Relaxed structures: P63/mmc Ta2GaC(0001) on Fm-3m Al(111)

13 cells of Ta2GaC(0001) on 16 of Al(111), with [2-750] along [10-1]; the film is strained by +0.8% and +0.8% in the plane and −0.6% along its normal. The learned potential PET-MAD placed the film on the substrate, for up to three pairs of terminations. DFT then relaxed up to 6 Å on each side of the interface, with the rest of the substrate held and the rest of the film rigid, and the same atoms of each slab alone.

The interface (96 Al, 26 C, 26 Ga and 52 Ta atoms), relaxed in r2SCAN+rVV10:
200
Lattice="11.2508 0 0 -5.6254 9.7434 0 0 0 38.4" pbc="T T F"
Al 1.405 0.803 6.662
Al 4.217 0.803 6.662
Al 7.03 0.803 6.662
Al 9.843 0.803 6.662
Al -0.002 3.239 6.662
Al 2.811 3.239 6.662
Al 5.624 3.239 6.662
Al 8.436 3.239 6.662
Al -1.408 5.675 6.662
Al 1.405 5.675 6.662
Al 4.217 5.675 6.662
Al 7.03 5.675 6.662
Al -2.814 8.111 6.662
Al -0.002 8.111 6.662
Al 2.811 8.111 6.662
Al 5.624 8.111 6.662
Al 0.002 1.62 8.981
Al 2.814 1.62 8.981
Al 5.627 1.62 8.981
Al 8.44 1.62 8.981
Al -1.405 4.056 8.981
Al 1.408 4.056 8.981
Al 4.221 4.056 8.981
Al 7.033 4.056 8.981
Al -2.811 6.492 8.981
Al 0.002 6.492 8.981
Al 2.814 6.492 8.981
Al 5.627 6.492 8.981
Al -4.217 8.927 8.981
Al -1.405 8.927 8.981
Al 1.408 8.927 8.981
Al 4.221 8.927 8.981
Al 0 0 11.277
Al 2.813 0 11.277
Al 5.625 0 11.277
Al 8.438 0 11.277
Al -1.406 2.436 11.277
Al 1.406 2.436 11.277
Al 4.219 2.436 11.277
Al 7.032 2.436 11.277
Al -2.813 4.872 11.277
Al 0 4.872 11.277
Al 2.813 4.872 11.277
Al 5.625 4.872 11.277
Al -4.219 7.308 11.277
Al -1.406 7.308 11.277
Al 1.406 7.308 11.277
Al 4.219 7.308 11.277
Al 1.406 0.812 13.574
Al 4.219 0.812 13.574
Al 7.032 0.812 13.574
Al 9.844 0.812 13.574
Al 0 3.248 13.574
Al 2.813 3.248 13.574
Al 5.625 3.248 13.574
Al 8.438 3.248 13.574
Al -1.406 5.684 13.574
Al 1.406 5.684 13.574
Al 4.219 5.684 13.574
Al 7.032 5.684 13.574
Al -2.813 8.12 13.574
Al 0 8.12 13.574
Al 2.813 8.12 13.574
Al 5.625 8.12 13.574
Al -1.463 4.048 15.839
Al -0.014 6.497 15.836
Al 2.842 6.461 15.846
Al -1.402 8.981 15.847
Al -0.019 1.604 15.872
Al 2.788 1.626 15.917
Al 5.668 1.626 15.889
Al 8.441 1.617 15.908
Al 1.34 4.044 15.89
Al 4.188 4.021 15.889
Al 6.996 4.102 15.884
Al 5.619 6.51 15.911
Al -2.807 6.551 15.885
Al 1.442 8.888 15.886
Al 4.237 8.926 15.872
Al -4.235 8.951 15.879
Al -0.54 5.003 18.103
Al 1.535 6.79 18.107
Al -1.04 7.685 18.099
Al 6.012 0.129 18.188
Al 2.906 0.239 18.233
Al 4.351 2.342 18.232
Al 9.574 2.394 18.232
Al 0.998 2.556 18.25
Al 7.029 2.623 18.232
Al 2.705 4.47 18.19
Al 5.449 4.798 18.232
Al 8.107 5.163 18.188
Al 4.376 7.109 18.233
Al 11.243 0.003 18.29
Al -3.923 7.596 18.254
Al 2.898 9.332 18.256
Ta 4.667 0.268 20.51
Ta 7.754 1.029 20.481
Ta -0.407 1.738 20.538
Ta 2.613 2.517 20.482
Ta 8.676 3.932 20.507
Ta 0.533 4.746 20.497
Ta 3.507 5.569 20.507
Ta 6.474 6.221 20.482
Ta -1.8 6.916 20.503
Ta 1.242 7.845 20.501
Ta 4.316 8.543 20.539
Ta -3.94 9.227 20.542
Ta 5.614 3.255 20.561
C 9.498 0.524 21.748
C 1.313 1.259 21.747
C -0.831 3.512 21.719
C 2.198 4.263 21.748
C -3.049 5.713 21.748
C -0.006 6.5 21.683
C 2.995 7.282 21.719
C -2.184 8.71 21.721
C 0.83 9.53 21.746
C 4.314 2.002 21.773
C 7.353 2.751 21.771
C 5.185 5.008 21.776
C 6.043 7.98 21.75
Ta -1.279 5.243 22.947
Ta 1.724 6.02 22.948
Ta -0.453 8.231 22.947
Ta 11.245 0.005 22.982
Ta 3.019 0.74 22.97
Ta 6.051 1.492 22.968
Ta 9.092 2.257 22.97
Ta 0.873 3.004 22.968
Ta 3.882 3.755 22.969
Ta 6.929 4.504 22.968
Ta 4.749 6.758 22.97
Ta -3.469 7.482 22.967
Ta 2.581 9.008 22.965
Ga 4.753 0.256 25.104
Ga 7.782 1.005 25.104
Ga -0.439 1.755 25.104
Ga 2.59 2.504 25.104
Ga 5.619 3.254 25.104
Ga 8.648 4.003 25.104
Ga 0.426 4.753 25.104
Ga 3.455 5.502 25.104
Ga 6.484 6.252 25.104
Ga -1.738 7.001 25.104
Ga 1.291 7.751 25.104
Ga 4.321 8.5 25.104
Ga -3.901 9.25 25.104
Ta 11.243 0.009 27.245
Ta 3.021 0.758 27.245
Ta 6.05 1.508 27.245
Ta 9.079 2.257 27.245
Ta 0.858 3.007 27.245
Ta 3.887 3.756 27.245
Ta 6.916 4.506 27.245
Ta -1.306 5.255 27.245
Ta 1.723 6.005 27.245
Ta 4.752 6.754 27.245
Ta -3.47 7.504 27.245
Ta -0.441 8.253 27.245
Ta 2.588 9.003 27.245
C 9.515 0.507 28.489
C 1.293 1.256 28.489
C 4.322 2.006 28.489
C 7.351 2.755 28.489
C -0.871 3.505 28.489
C 2.158 4.254 28.489
C 5.187 5.004 28.489
C -3.034 5.753 28.489
C -0.005 6.503 28.489
C 3.024 7.252 28.489
C 6.053 8.002 28.489
C -2.169 8.751 28.489
C 0.86 9.501 28.489
Ta 4.754 0.258 29.714
Ta 7.783 1.007 29.714
Ta -0.439 1.757 29.714
Ta 2.591 2.506 29.714
Ta 5.62 3.256 29.714
Ta 8.649 4.005 29.714
Ta 0.427 4.755 29.714
Ta 3.456 5.504 29.714
Ta 6.485 6.254 29.714
Ta -1.737 7.003 29.714
Ta 1.292 7.753 29.714
Ta 4.321 8.502 29.714
Ta -3.9 9.252 29.714
Ga 11.249 0.001 31.826
Ga 3.027 0.75 31.826
Ga 6.056 1.5 31.826
Ga 9.085 2.249 31.826
Ga 0.863 2.999 31.826
Ga 3.892 3.748 31.826
Ga 6.921 4.498 31.826
Ga -1.3 5.247 31.826
Ga 1.729 5.997 31.826
Ga 4.758 6.746 31.826
Ga -3.464 7.496 31.826
Ga -0.435 8.245 31.826
Ga 2.594 8.995 31.826

The strained slab of P63/mmc Ta2GaC(0001) alone (26 C, 26 Ga and 52 Ta atoms), relaxed in r2SCAN+rVV10:
104
Lattice="11.2508 0 0 -5.6254 9.7434 0 0 0 25.6" pbc="T T F"
Ta 4.758 0.259 7.198
Ta 7.787 1.008 7.198
Ta -0.435 1.758 7.198
Ta 2.594 2.507 7.198
Ta 5.623 3.257 7.198
Ta 8.652 4.006 7.198
Ta 0.431 4.756 7.198
Ta 3.46 5.505 7.198
Ta 6.489 6.255 7.198
Ta -1.733 7.004 7.198
Ta 1.296 7.754 7.198
Ta 4.325 8.503 7.198
Ta -3.897 9.253 7.198
C 9.525 0.502 8.353
C 1.303 1.252 8.353
C 4.332 2.001 8.353
C 7.361 2.751 8.353
C -0.861 3.5 8.353
C 2.168 4.25 8.353
C 5.198 4.999 8.353
C -3.024 5.749 8.353
C 0.005 6.498 8.353
C 3.034 7.247 8.353
C 6.063 7.997 8.353
C -2.159 8.746 8.353
C 0.87 9.496 8.353
Ta 3.041 0.747 9.592
Ta 6.071 1.496 9.592
Ta 9.1 2.246 9.592
Ta 0.878 2.995 9.592
Ta 3.907 3.745 9.592
Ta 6.936 4.494 9.592
Ta -1.286 5.244 9.592
Ta 1.743 5.993 9.592
Ta 4.772 6.743 9.592
Ta -3.449 7.492 9.592
Ta -0.42 8.242 9.592
Ta 2.609 8.991 9.592
Ta -5.613 9.741 9.592
Ga 4.76 0.25 11.738
Ga 7.789 1 11.738
Ga -0.433 1.749 11.738
Ga 2.596 2.499 11.738
Ga 5.625 3.248 11.738
Ga 8.654 3.998 11.738
Ga 0.432 4.747 11.738
Ga 3.461 5.497 11.738
Ga 6.491 6.246 11.738
Ga -1.731 6.996 11.738
Ga 1.298 7.745 11.738
Ga 4.327 8.495 11.738
Ga -3.895 9.244 11.738
Ta -0.001 0.003 13.88
Ta 3.028 0.753 13.88
Ta 6.057 1.502 13.88
Ta 9.086 2.252 13.88
Ta 0.864 3.001 13.88
Ta 3.893 3.751 13.88
Ta 6.922 4.5 13.88
Ta -1.3 5.25 13.88
Ta 1.729 5.999 13.88
Ta 4.758 6.749 13.88
Ta -3.463 7.498 13.88
Ta -0.434 8.248 13.88
Ta 2.595 8.997 13.88
C 9.521 0.501 15.124
C 1.299 1.251 15.124
C 4.328 2 15.124
C 7.357 2.75 15.124
C -0.864 3.499 15.124
C 2.165 4.249 15.124
C 5.194 4.998 15.124
C -3.028 5.748 15.124
C 0.001 6.497 15.124
C 3.03 7.247 15.124
C 6.059 7.996 15.124
C -2.163 8.746 15.124
C 0.866 9.495 15.124
Ta 4.761 0.252 16.348
Ta 7.79 1.001 16.348
Ta -0.432 1.751 16.348
Ta 2.597 2.5 16.348
Ta 5.626 3.25 16.348
Ta 8.655 3.999 16.348
Ta 0.433 4.749 16.348
Ta 3.462 5.498 16.348
Ta 6.492 6.248 16.348
Ta -1.73 6.997 16.348
Ta 1.299 7.747 16.348
Ta 4.328 8.496 16.348
Ta -3.894 9.246 16.348
Ga 3.033 0.745 18.46
Ga 6.062 1.494 18.46
Ga 9.091 2.244 18.46
Ga 0.87 2.993 18.46
Ga 3.899 3.742 18.46
Ga 6.928 4.492 18.46
Ga -1.294 5.242 18.46
Ga 1.735 5.991 18.46
Ga 4.764 6.74 18.46
Ga -3.458 7.49 18.46
Ga -0.428 8.239 18.46
Ga 2.601 8.989 18.46
Ga -5.621 9.739 18.46
